Relaxed structures from a DFT study of Zr on Al's site next to a vacancy of Al in AlN (P63mc)

They can include metastable forms and reference structures, such as a clean host or a free molecule. Learned potentials proposed many of the starting structures, and made any amorphous part.

A periodic cell (Al148N150Zr, net moment 2 μB), relaxed in r2SCAN:
299
Lattice="15.5355 0 0 -7.7677 13.4541 0 0 0 14.9367" pbc="T T T"
Al 6.209 1.796 0.001
Al 9.309 1.8 0.008
Al 12.392 1.862 0.012
Al -1.556 4.497 -0.001
Al 1.558 4.492 0.007
Al 4.659 4.48 0.001
Al 7.762 4.482 0.003
Al 10.862 4.501 0.007
Al 3.092 7.146 0.016
Al -3.109 7.176 0.002
Al -0.004 7.174 0.004
Al 6.212 7.163 0.008
Al 9.328 7.158 0.007
Al 4.605 9.794 0.019
Al 7.808 9.802 0.012
Al -4.652 9.859 -0.001
Al -1.558 9.865 0.004
Al 1.536 9.857 0.022
Al 3.016 12.547 0.019
Al -3.099 12.559 0.007
Al -0.034 12.561 0.016
N -0.002 1.798 1.89
N 3.101 1.791 1.896
N 6.208 1.794 1.901
N 9.312 1.799 1.905
N 12.418 1.802 1.903
N -1.558 4.485 1.901
N 1.551 4.482 1.906
N 4.657 4.48 1.901
N 7.763 4.483 1.902
N 10.869 4.487 1.906
N -3.111 7.174 1.902
N -0.004 7.173 1.904
N 3.1 7.161 1.913
N 6.213 7.166 1.905
N 9.319 7.171 1.906
N 4.651 9.827 1.923
N -4.663 9.864 1.901
N -1.558 9.866 1.904
N 1.546 9.863 1.917
N 7.769 9.855 1.903
N -6.213 12.554 1.89
N -3.112 12.558 1.906
N -0.017 12.559 1.913
N 3.068 12.57 1.923
N 6.212 12.557 1.857
Al 4.645 11.652 2.437
Al 1.547 0.894 2.485
Al 4.655 0.897 2.491
Al 7.76 0.899 2.496
Al 10.864 0.901 2.5
Al 13.977 0.891 2.469
Al -0.005 3.587 2.493
Al 3.104 3.584 2.491
Al 6.21 3.586 2.492
Al 9.316 3.59 2.495
Al 12.424 3.593 2.498
Al -1.557 6.278 2.492
Al 1.546 6.272 2.499
Al 4.657 6.272 2.496
Al 7.766 6.274 2.495
Al 10.873 6.279 2.497
Al -3.11 8.968 2.492
Al -0.008 8.966 2.497
Al 3.096 8.956 2.508
Al 6.211 8.96 2.5
Al 9.323 8.965 2.498
Al -4.664 11.658 2.493
Al -1.563 11.658 2.499
Al 1.535 11.659 2.508
Al 7.76 11.661 2.469
N 1.548 0.895 4.387
N 4.657 0.898 4.39
N 7.763 0.898 4.393
N 10.873 0.901 4.399
N 13.979 0.895 4.375
N -0.004 3.584 4.392
N 3.105 3.586 4.39
N 6.212 3.587 4.392
N 9.318 3.589 4.392
N 12.426 3.588 4.394
N -1.557 6.278 4.39
N 1.549 6.275 4.396
N 4.659 6.275 4.393
N 7.766 6.276 4.392
N 10.873 6.279 4.394
N -3.11 8.968 4.39
N -0.007 8.966 4.394
N 3.1 8.964 4.403
N 6.215 8.967 4.399
N 9.32 8.968 4.394
N -4.666 11.66 4.392
N -1.56 11.659 4.396
N 1.545 11.658 4.403
N 4.657 11.659 4.363
N 7.763 11.66 4.375
Al -0.008 1.788 4.98
Al 3.102 1.792 4.978
Al 6.21 1.794 4.982
Al 9.317 1.795 4.981
Al 12.432 1.792 4.98
Al -1.555 4.485 4.98
Al 1.551 4.481 4.98
Al 4.658 4.482 4.982
Al 7.765 4.484 4.983
Al 10.872 4.484 4.981
Al -3.109 7.175 4.981
Al -0.004 7.174 4.983
Al 3.105 7.171 4.983
Al 6.212 7.173 4.981
Al 9.319 7.175 4.981
Al -4.662 9.866 4.98
Al -1.558 9.865 4.983
Al 1.546 9.863 4.982
Al 4.658 9.873 4.972
Al 7.767 9.872 4.98
Al -6.224 12.554 4.98
Al -3.112 12.558 4.98
Al -0.006 12.559 4.983
Al 3.111 12.553 4.972
Al 6.207 12.554 4.966
N -0.006 1.791 6.883
N 3.106 1.794 6.876
N 6.213 1.795 6.881
N 9.318 1.796 6.878
N 12.435 1.793 6.881
N -1.554 4.488 6.876
N 1.554 4.484 6.878
N 4.66 4.484 6.881
N 7.766 4.485 6.881
N 10.873 4.485 6.879
N -3.107 7.176 6.879
N -0.001 7.176 6.881
N 3.108 7.173 6.88
N 6.213 7.173 6.878
N 9.32 7.175 6.879
N -4.659 9.866 6.876
N -1.555 9.866 6.881
N 1.549 9.864 6.877
N 4.661 9.875 6.881
N 7.77 9.874 6.881
N -6.221 12.555 6.883
N -3.108 12.559 6.878
N -0.003 12.56 6.88
N 3.114 12.554 6.881
N 6.214 12.558 6.873
Al 1.553 0.897 7.465
Al 4.659 0.898 7.468
Al 7.767 0.898 7.47
Al 10.875 0.9 7.455
Al 13.982 0.886 7.491
Al -0.002 3.589 7.463
Al 3.106 3.587 7.468
Al 6.213 3.588 7.471
Al 9.32 3.588 7.469
Al 12.43 3.59 7.464
Al -1.554 6.28 7.469
Al 1.553 6.279 7.467
Al 4.661 6.279 7.47
Al 7.767 6.279 7.469
Al 10.875 6.279 7.466
Al -3.107 8.97 7.469
Al -0.002 8.969 7.47
Al 3.104 8.97 7.457
Al 6.216 8.969 7.455
Al 9.323 8.971 7.464
Al -4.661 11.66 7.463
Al -1.555 11.661 7.467
Al 1.552 11.659 7.457
Al 4.672 11.668 7.483
Al 7.757 11.667 7.491
N 10.874 0.904 9.349
N 6.219 8.967 9.349
N 1.56 0.902 9.361
N 4.664 0.899 9.367
N 7.771 0.898 9.371
N 13.981 0.889 9.399
N 0.002 3.598 9.358
N 3.11 3.591 9.367
N 6.215 3.589 9.37
N 9.321 3.589 9.368
N 12.429 3.597 9.36
N -1.553 6.283 9.367
N 1.554 6.283 9.365
N 4.662 6.282 9.371
N 7.768 6.279 9.368
N 10.877 6.281 9.365
N -3.104 8.97 9.367
N 0.001 8.971 9.37
N 3.102 8.972 9.353
N 9.329 8.967 9.36
N -4.652 11.658 9.358
N -1.55 11.66 9.365
N 1.553 11.656 9.353
N 4.677 11.67 9.405
N 7.76 11.665 9.399
Al 0.01 1.805 9.946
Al 12.422 1.803 9.942
Al 4.663 9.87 9.919
Al 7.772 9.858 9.942
Al -6.201 12.562 9.946
Al 3.111 12.559 9.919
Al 3.112 1.797 9.957
Al 6.217 1.795 9.959
Al 9.325 1.795 9.956
Al -1.551 4.489 9.953
Al 1.557 4.49 9.952
Al 4.662 4.488 9.959
Al 7.768 4.486 9.956
Al 10.875 4.489 9.952
Al -3.106 7.177 9.955
Al 0.001 7.177 9.956
Al 3.107 7.181 9.954
Al 6.216 7.179 9.956
Al 9.324 7.175 9.952
Al -4.657 9.867 9.953
Al -1.552 9.868 9.956
Al 1.555 9.868 9.953
Al -3.102 12.558 9.952
Al 0.005 12.556 9.954
Al 6.213 12.557 10.107
N 12.417 1.83 11.836
N 0.043 1.853 11.836
N 4.658 9.615 11.788
N 7.793 9.84 11.836
N -6.142 12.566 11.836
N 2.887 12.682 11.788
N 3.118 1.801 11.857
N 6.219 1.796 11.859
N 9.32 1.807 11.86
N -1.551 4.497 11.855
N 1.566 4.5 11.851
N 4.664 4.489 11.859
N 7.767 4.485 11.857
N 10.871 4.494 11.852
N -3.106 7.177 11.856
N 0 7.177 11.858
N 3.102 7.17 11.855
N 6.224 7.169 11.86
N 9.326 7.169 11.852
N -4.65 9.864 11.855
N -1.553 9.867 11.858
N 1.544 9.862 11.861
N -3.088 12.562 11.851
N -0.008 12.557 11.855
N 6.37 12.648 11.99
Al 1.559 0.901 12.43
Al 4.666 0.899 12.444
Al 7.771 0.897 12.448
Al 14.007 0.987 12.375
Al 0.015 3.62 12.445
Al 3.11 3.593 12.444
Al 6.215 3.589 12.446
Al 9.321 3.599 12.448
Al 12.427 3.614 12.443
Al -1.554 6.285 12.448
Al 1.551 6.28 12.449
Al 4.661 6.283 12.448
Al 7.776 6.274 12.448
Al 10.877 6.281 12.446
Al -3.103 8.967 12.448
Al 9.342 8.956 12.443
Al 7.858 11.638 12.375
Al -4.626 11.658 12.445
Al -1.555 11.659 12.449
Al 10.891 0.948 12.473
Al 3.058 8.949 12.485
Al -0.011 8.964 12.452
Al 6.266 8.959 12.473
Al 1.511 11.629 12.485
N 1.542 0.891 14.338
N 4.658 0.897 14.347
N 13.958 1.102 14.284
N 0.01 3.625 14.344
N 3.105 3.587 14.347
N 6.212 3.587 14.347
N 9.317 3.591 14.349
N 12.408 3.633 14.344
N -1.556 6.286 14.347
N 1.545 6.273 14.349
N 7.768 6.275 14.349
N 10.876 6.28 14.346
N 9.349 8.931 14.344
N -3.103 8.965 14.347
N 7.933 11.539 14.284
N -4.624 11.652 14.345
N -1.564 11.657 14.349
N 7.762 0.897 14.351
N 10.873 0.901 14.362
N 4.657 6.275 14.351
N 3.059 8.917 14.364
N -0.011 8.964 14.352
N 6.216 8.967 14.362
N 1.484 11.647 14.364
N 4.436 11.531 14.458
Zr 6.128 12.509 14.573
Al 0.016 1.844 14.931
Al 3.103 1.793 14.932
Al -6.164 12.547 14.931

A periodic cell (Al148N150Zr, charge -1, net moment 1 μB), relaxed in r2SCAN:
299
Lattice="15.5355 0 0 -7.7677 13.4541 0 0 0 14.9367" pbc="T T T"
Al 12.47 1.859 0.001
Al -1.541 4.5 0.006
Al 1.557 4.482 0.003
Al 4.66 4.481 0
Al 7.762 4.494 0.006
Al -3.107 7.175 0.002
Al -0.009 7.156 0.007
Al 3.106 7.164 0.006
Al 6.227 7.153 0.01
Al 9.323 7.176 0.002
Al 1.511 9.8 0.012
Al 4.708 9.788 0.029
Al -4.66 9.865 0.002
Al -1.564 9.859 0
Al 7.779 9.866 0.007
Al 6.3 12.549 -0.001
Al -6.19 12.557 0.002
Al -3.12 12.558 0.007
N 0.009 1.801 1.9
N 3.112 1.795 1.9
N 6.218 1.792 1.897
N 9.318 1.802 1.89
N 12.436 1.804 1.898
N -1.549 4.488 1.907
N 1.557 4.483 1.903
N 4.662 4.481 1.901
N 7.768 4.483 1.906
N 10.877 4.486 1.901
N -3.105 7.174 1.903
N -0.001 7.17 1.908
N 3.105 7.164 1.906
N 6.22 7.16 1.91
N 9.323 7.172 1.903
N 4.666 9.813 1.933
N -4.657 9.865 1.904
N -1.554 9.864 1.903
N 1.549 9.853 1.905
N 7.772 9.862 1.91
N -6.198 12.559 1.906
N -3.105 12.558 1.907
N -0.009 12.555 1.892
N 3.092 12.564 1.857
N 6.257 12.574 1.918
Al 4.668 11.656 2.399
Al 1.557 0.897 2.488
Al 4.663 0.897 2.49
Al 7.773 0.894 2.485
Al 10.877 0.889 2.462
Al 13.991 0.9 2.49
Al 0.004 3.587 2.492
Al 3.109 3.586 2.491
Al 6.215 3.585 2.49
Al 9.324 3.588 2.492
Al 12.43 3.59 2.495
Al -1.554 6.277 2.497
Al 1.553 6.273 2.495
Al 4.662 6.274 2.494
Al 7.773 6.274 2.497
Al 10.876 6.278 2.491
Al -3.107 8.968 2.492
Al -0.004 8.965 2.499
Al 3.106 8.957 2.503
Al 6.224 8.956 2.506
Al 9.324 8.968 2.491
Al -4.656 11.659 2.495
Al -1.554 11.658 2.493
Al 1.561 11.664 2.466
Al 7.781 11.661 2.497
N 4.66 11.659 4.344
N 1.556 0.898 4.388
N 4.662 0.898 4.39
N 7.771 0.895 4.388
N 10.875 0.897 4.371
N 13.982 0.903 4.391
N 0.002 3.589 4.391
N 3.108 3.587 4.391
N 6.214 3.586 4.39
N 9.322 3.585 4.392
N 12.429 3.589 4.392
N -1.554 6.278 4.395
N 1.553 6.276 4.394
N 4.661 6.276 4.392
N 7.771 6.275 4.395
N 10.876 6.278 4.39
N -3.106 8.968 4.39
N -0.002 8.968 4.396
N 3.101 8.965 4.401
N 6.221 8.963 4.402
N 9.327 8.966 4.39
N -4.657 11.659 4.393
N -1.551 11.66 4.393
N 1.553 11.659 4.374
N 7.776 11.657 4.395
Al 0 1.792 4.979
Al 3.106 1.793 4.981
Al 6.217 1.792 4.978
Al 9.33 1.787 4.98
Al 12.424 1.789 4.978
Al -1.552 4.482 4.981
Al 1.554 4.483 4.983
Al 4.661 4.483 4.982
Al 7.769 4.482 4.98
Al 10.876 4.484 4.98
Al -3.107 7.175 4.981
Al 0.001 7.174 4.983
Al 3.107 7.174 4.983
Al 6.215 7.173 4.983
Al 9.323 7.175 4.982
Al -4.66 9.866 4.981
Al -1.555 9.866 4.981
Al 1.553 9.873 4.981
Al 4.662 9.879 4.964
Al 7.773 9.866 4.979
Al -6.213 12.558 4.98
Al -3.106 12.558 4.98
Al 0.009 12.554 4.98
Al 3.116 12.553 4.958
Al 6.205 12.551 4.96
N 0.001 1.794 6.874
N 3.105 1.794 6.88
N 6.213 1.794 6.877
N 9.326 1.79 6.883
N 12.419 1.791 6.879
N -1.553 4.484 6.878
N 1.553 4.484 6.881
N 4.659 4.485 6.881
N 7.766 4.484 6.878
N 10.874 4.487 6.876
N -3.108 7.176 6.879
N 0 7.175 6.88
N 3.107 7.174 6.879
N 6.212 7.173 6.879
N 9.321 7.176 6.879
N -4.661 9.866 6.878
N -1.557 9.865 6.876
N 1.55 9.875 6.882
N 4.66 9.877 6.872
N 7.772 9.864 6.871
N -6.214 12.56 6.875
N -3.109 12.559 6.877
N 0.005 12.555 6.884
N 3.106 12.558 6.866
N 6.205 12.553 6.865
Al 1.549 0.895 7.474
Al 4.658 0.897 7.469
Al 7.767 0.897 7.466
Al 10.876 0.882 7.494
Al 13.979 0.891 7.463
Al -0.001 3.583 7.471
Al 3.105 3.587 7.472
Al 6.213 3.588 7.47
Al 9.322 3.588 7.464
Al 12.426 3.585 7.465
Al -1.554 6.277 7.468
Al 1.554 6.279 7.471
Al 4.66 6.281 7.473
Al 7.767 6.281 7.469
Al 10.873 6.279 7.47
Al -3.11 8.97 7.47
Al -0.002 8.972 7.465
Al 3.108 8.974 7.457
Al 6.215 8.975 7.457
Al 9.319 8.972 7.471
Al -4.666 11.662 7.469
Al -1.555 11.66 7.464
Al 1.568 11.669 7.494
Al 4.652 11.672 7.491
Al 7.761 11.661 7.463
N 13.979 0.902 9.346
N 3.103 8.969 9.348
N 6.22 8.973 9.348
N 7.768 11.652 9.346
N 1.549 0.897 9.371
N 4.656 0.899 9.368
N 7.758 0.903 9.361
N 10.872 0.887 9.402
N -0.001 3.588 9.368
N 3.106 3.589 9.371
N 6.21 3.592 9.368
N 9.318 3.598 9.358
N 12.426 3.596 9.36
N -1.556 6.28 9.365
N 1.553 6.28 9.369
N 4.659 6.283 9.372
N 7.766 6.284 9.365
N 10.873 6.281 9.368
N -3.111 8.969 9.367
N -0.009 8.967 9.361
N 9.322 8.969 9.367
N -4.666 11.66 9.364
N -1.565 11.658 9.357
N 1.56 11.667 9.403
N 4.642 11.675 9.395
Al 9.312 1.803 9.948
Al 12.44 1.796 9.946
Al 1.552 9.859 9.943
Al 4.664 9.883 9.936
Al -0.015 12.562 9.947
Al -0.012 1.785 9.969
Al 3.099 1.793 9.962
Al 6.207 1.797 9.959
Al -1.554 4.485 9.954
Al 1.55 4.485 9.959
Al 4.657 4.49 9.961
Al 7.764 4.492 9.954
Al 10.874 4.486 9.955
Al -3.109 7.176 9.956
Al -0.003 7.175 9.954
Al 3.106 7.186 9.959
Al 6.213 7.189 9.958
Al 9.319 7.179 9.958
Al -4.665 9.869 9.958
Al -1.558 9.868 9.954
Al 7.765 9.874 9.956
Al -6.23 12.552 9.966
Al -3.117 12.557 9.955
Al 6.213 12.554 10.006
Al 3.12 12.552 10.125
N 12.442 1.828 11.835
N 9.274 1.858 11.835
N 4.664 9.631 11.787
N 1.525 9.839 11.836
N -0.085 12.567 11.835
N 6.376 12.638 11.81
N 0.005 1.821 11.865
N 3.103 1.798 11.86
N 6.202 1.803 11.859
N -1.55 4.497 11.852
N 1.555 4.49 11.859
N 4.656 4.492 11.861
N 7.754 4.503 11.852
N 10.874 4.496 11.857
N -3.108 7.176 11.857
N -0.007 7.169 11.853
N 3.096 7.173 11.862
N 6.222 7.171 11.857
N 9.324 7.177 11.859
N -4.656 9.864 11.858
N -1.565 9.863 11.857
N 7.785 9.862 11.857
N -6.184 12.553 11.859
N -3.124 12.561 11.852
N 2.923 12.654 12.012
Al 1.541 0.89 12.441
Al 4.652 0.897 12.444
Al 7.763 0.9 12.429
Al 13.973 0.87 12.44
Al 10.852 0.993 12.373
Al -0.001 3.594 12.448
Al 3.104 3.589 12.446
Al 6.21 3.595 12.444
Al 9.307 3.622 12.445
Al 12.436 3.603 12.442
Al -1.557 6.279 12.446
Al 1.546 6.277 12.448
Al 4.661 6.29 12.447
Al 7.769 6.285 12.448
Al 10.875 6.284 12.448
Al -3.113 8.966 12.448
Al -0.02 8.955 12.445
Al 9.326 8.973 12.45
Al 1.447 11.637 12.376
Al -4.663 11.659 12.449
Al -1.593 11.658 12.446
Al 7.759 11.671 12.446
Al 3.07 8.975 12.468
Al 6.255 8.97 12.471
N 1.559 0.898 14.349
N 4.662 0.897 14.348
N 7.779 0.89 14.339
N 10.898 1.116 14.283
N 3.109 3.588 14.348
N 6.215 3.588 14.348
N 9.308 3.628 14.345
N 12.449 3.636 14.344
N -1.556 6.28 14.348
N 7.775 6.274 14.349
N 10.876 6.286 14.348
N -0.032 8.927 14.346
N -3.113 8.964 14.349
N 1.371 11.529 14.286
N -1.595 11.651 14.347
N 13.984 0.903 14.356
N 0.004 3.596 14.352
N 1.551 6.274 14.351
N 4.662 6.275 14.351
N 6.255 8.921 14.359
N 3.1 8.963 14.362
N 9.331 8.964 14.352
N 7.833 11.647 14.353
N -4.65 11.655 14.351
Zr 3.184 12.51 14.534
N 4.854 11.533 14.552
Al 0.005 1.796 14.932
Al 3.108 1.795 14.934
Al 6.217 1.792 14.931
Al 9.307 1.845 14.93
Al 10.878 4.496 14.934
Al -0.054 12.545 14.932

A periodic cell (Al148N150Zr, charge -2), relaxed in r2SCAN:
299
Lattice="15.5355 0 0 -7.7677 13.4541 0 0 0 14.9367" pbc="T T T"
Al -0.004 1.792 0.003
Al 3.107 1.794 0
Al 6.217 1.791 0.005
Al 9.319 1.788 0.008
Al 12.423 1.789 0.003
Al 4.659 4.49 0.005
Al 7.766 4.484 0.006
Al 10.873 4.484 0.003
Al -3.106 7.177 -0.001
Al 0.003 7.197 0.029
Al 6.207 7.178 0.008
Al 9.318 7.176 0.003
Al -1.534 9.86 0.029
Al 1.547 9.863 0.037
Al 7.76 9.865 0.003
Al -6.218 12.556 0.003
Al 6.206 12.553 0.004
N -0.004 1.791 1.899
N 3.103 1.792 1.896
N 6.212 1.794 1.898
N 9.318 1.79 1.904
N 12.425 1.79 1.896
N -1.557 4.475 1.889
N 1.55 4.474 1.891
N 4.659 4.484 1.898
N 7.766 4.484 1.903
N 10.87 4.482 1.9
N -3.117 7.171 1.893
N -0.002 7.188 1.938
N 3.104 7.167 1.874
N 6.209 7.176 1.904
N 9.316 7.174 1.9
N -4.672 9.87 1.889
N -1.544 9.86 1.938
N 1.538 9.858 1.929
N 4.66 9.874 1.876
N 7.762 9.867 1.896
N -6.22 12.557 1.899
N -3.119 12.56 1.891
N -0.01 12.56 1.874
N 3.113 12.554 1.876
N 6.213 12.558 1.899
Al 1.55 0.896 2.489
Al 4.66 0.898 2.487
Al 7.768 0.88 2.506
Al 10.869 0.875 2.504
Al 13.975 0.892 2.492
Al -0.002 3.586 2.488
Al 3.107 3.588 2.487
Al 6.21 3.586 2.494
Al 9.317 3.58 2.497
Al 12.424 3.579 2.488
Al -1.561 6.271 2.481
Al 1.567 6.278 2.479
Al 4.645 6.289 2.506
Al 7.758 6.281 2.497
Al 10.869 6.276 2.493
Al -3.118 8.968 2.481
Al 6.192 8.977 2.504
Al 9.31 8.971 2.488
Al -4.664 11.661 2.488
Al -1.548 11.673 2.479
Al 4.646 11.653 2.494
Al 7.759 11.658 2.492
Al 3.101 8.973 2.563
Al 1.553 11.654 2.563
Al 0.027 8.986 2.669
N 3.28 8.858 4.347
N 1.543 11.867 4.347
N 1.551 0.896 4.389
N 4.648 0.908 4.385
N 7.735 0.932 4.399
N 10.897 0.926 4.394
N 13.986 0.897 4.392
N -0.001 3.575 4.39
N 3.11 3.572 4.385
N 6.211 3.587 4.392
N 9.317 3.588 4.394
N 12.419 3.577 4.385
N -1.601 6.21 4.366
N 1.57 6.235 4.366
N 4.674 6.234 4.399
N 7.765 6.277 4.394
N 10.865 6.274 4.392
N -3.191 8.964 4.366
N 6.25 8.975 4.394
N 9.306 8.969 4.385
N -4.673 11.667 4.39
N -1.584 11.698 4.366
N 4.669 11.666 4.389
N 7.769 11.665 4.392
N -0.196 8.857 4.558
Al -0.02 7.068 4.903
Al -1.658 9.904 4.903
Al -0.002 1.786 4.98
Al 3.102 1.792 4.979
Al 6.204 1.801 4.982
Al 9.32 1.776 4.97
Al 12.428 1.79 4.981
Al -1.568 4.45 4.978
Al 1.562 4.467 4.975
Al 4.661 4.474 4.982
Al 7.763 4.483 4.977
Al 10.872 4.478 4.975
Al -3.108 7.176 4.961
Al 3.111 7.197 4.966
Al 6.197 7.185 4.97
Al 9.313 7.177 4.975
Al -4.698 9.872 4.978
Al 4.631 9.851 4.968
Al 7.763 9.87 4.981
Al 3.078 12.541 4.968
Al -6.223 12.561 4.98
Al -3.119 12.575 4.975
Al 0.02 12.552 4.966
Al 6.202 12.551 4.979
N 0.026 6.95 6.815
N -1.737 10.003 6.815
N 0.001 1.786 6.882
N 3.101 1.792 6.881
N 6.205 1.804 6.888
N 9.322 1.802 6.882
N 12.439 1.803 6.884
N -1.566 4.446 6.879
N 1.574 4.432 6.878
N 4.664 4.473 6.888
N 7.769 4.486 6.881
N 10.877 4.488 6.881
N -3.094 7.184 6.871
N 3.113 7.158 6.89
N 6.221 7.174 6.882
N 9.324 7.177 6.881
N -4.702 9.876 6.879
N 4.727 9.877 6.883
N 7.781 9.872 6.884
N -6.221 12.563 6.882
N -3.143 12.602 6.878
N -0.014 12.572 6.89
N 3.149 12.61 6.883
N 6.224 12.563 6.883
Zr 0.083 9.018 7.024
N 1.748 9.979 7.137
Al 1.552 0.897 7.47
Al 4.651 0.917 7.475
Al 7.765 0.907 7.464
Al 10.887 0.917 7.466
Al 13.981 0.895 7.468
Al 0.002 3.576 7.466
Al 3.119 3.571 7.475
Al 6.218 3.591 7.472
Al 9.321 3.59 7.465
Al 12.423 3.579 7.475
Al -1.564 6.23 7.462
Al 1.598 6.213 7.469
Al 4.667 6.273 7.464
Al 7.769 6.279 7.465
Al 10.88 6.282 7.462
Al -3.156 8.986 7.462
Al 3.2 8.968 7.463
Al 6.236 8.972 7.466
Al 9.31 8.97 7.475
Al -4.67 11.67 7.466
Al -1.589 11.733 7.469
Al 1.598 11.743 7.463
Al 4.662 11.662 7.46
Al 7.765 11.662 7.468
N -0.023 8.957 9.318
N 1.554 0.898 9.373
N 4.658 0.903 9.378
N 7.764 0.913 9.37
N 10.881 0.916 9.373
N 13.984 0.9 9.372
N 0.001 3.586 9.371
N 3.111 3.584 9.378
N 6.218 3.591 9.374
N 9.324 3.595 9.368
N 12.429 3.592 9.376
N -1.557 6.27 9.359
N 1.562 6.266 9.368
N 4.672 6.269 9.37
N 7.774 6.278 9.368
N 10.879 6.282 9.366
N 3.159 8.944 9.387
N -3.117 8.972 9.359
N 6.233 8.967 9.373
N 9.324 8.969 9.376
N -4.662 11.664 9.371
N -1.561 11.675 9.368
N 1.557 11.719 9.387
N 4.665 11.664 9.372
N 7.771 11.662 9.372
Al 1.559 9.871 9.83
Al 0.002 7.188 9.927
Al -1.542 9.863 9.927
Al 0 1.794 9.959
Al 3.106 1.794 9.966
Al 6.215 1.799 9.961
Al 9.323 1.798 9.955
Al 12.431 1.798 9.962
Al -1.551 4.486 9.961
Al 1.555 4.483 9.964
Al 4.665 4.484 9.961
Al 7.771 4.487 9.959
Al 10.876 4.488 9.958
Al -3.101 7.18 9.952
Al 3.117 7.171 9.958
Al 6.218 7.176 9.955
Al 9.324 7.176 9.958
Al -4.659 9.869 9.961
Al 4.674 9.866 9.96
Al 7.772 9.868 9.962
Al -6.215 12.558 9.959
Al -3.109 12.561 9.964
Al 0.001 12.569 9.958
Al 3.113 12.57 9.96
Al 6.213 12.558 9.955
N 0 7.176 11.838
N -1.554 9.868 11.838
N 1.553 9.867 11.795
N 0 1.794 11.859
N 3.106 1.794 11.864
N 6.213 1.797 11.86
N 9.321 1.798 11.856
N 12.431 1.798 11.861
N -1.553 4.488 11.861
N 1.553 4.483 11.862
N 4.662 4.483 11.86
N 7.769 4.486 11.86
N 10.874 4.488 11.858
N -3.104 7.178 11.856
N 3.107 7.168 11.86
N 6.217 7.175 11.856
N 9.323 7.175 11.858
N -4.658 9.867 11.861
N 4.669 9.87 11.859
N 7.771 9.868 11.86
N -6.214 12.558 11.859
N -3.11 12.559 11.862
N -0.007 12.562 11.86
N 3.114 12.564 11.859
N 6.219 12.561 11.855
Al 4.662 0.898 12.45
Al 7.769 0.896 12.448
Al 10.873 0.897 12.449
Al 13.981 0.896 12.449
Al 0 3.588 12.449
Al 3.108 3.59 12.45
Al 12.428 3.59 12.449
Al -1.544 6.287 12.449
Al 1.548 6.285 12.446
Al 4.66 6.281 12.448
Al 10.878 6.281 12.447
Al -3.095 8.975 12.449
Al 0.013 8.978 12.421
Al 3.094 8.979 12.422
Al 6.213 8.97 12.449
Al 9.322 8.97 12.449
Al 1.554 11.646 12.422
Al -4.661 11.661 12.449
Al -1.552 11.654 12.446
Al 4.661 11.662 12.445
Al 7.766 11.661 12.449
Al 1.552 0.897 12.45
Al 6.215 3.589 12.452
Al 9.321 3.587 12.451
Al 7.767 6.28 12.451
N 1.551 0.897 14.348
N 4.66 0.898 14.346
N 7.767 0.899 14.341
N 10.871 0.898 14.342
N 13.98 0.896 14.346
N -0.002 3.585 14.344
N 3.107 3.588 14.346
N 6.213 3.588 14.349
N 9.319 3.587 14.349
N 12.426 3.588 14.346
N 1.543 6.281 14.346
N 4.661 6.279 14.341
N 7.766 6.279 14.349
N 10.874 6.279 14.346
N 0.002 8.971 14.331
N 3.096 8.975 14.327
N 6.213 8.967 14.342
N 9.319 8.968 14.345
N 1.552 11.65 14.327
N -4.665 11.662 14.344
N -1.558 11.651 14.346
N 4.663 11.662 14.334
N 7.766 11.661 14.346
N -1.548 6.283 14.352
N -3.101 8.973 14.352
Al -1.554 4.485 14.933
Al 1.551 4.489 14.934
Al 3.103 7.186 14.933
Al -4.661 9.868 14.933
Al 4.648 9.867 14.935
Al 0.006 12.55 14.933
Al 3.101 12.548 14.935
Al -3.106 12.554 14.934
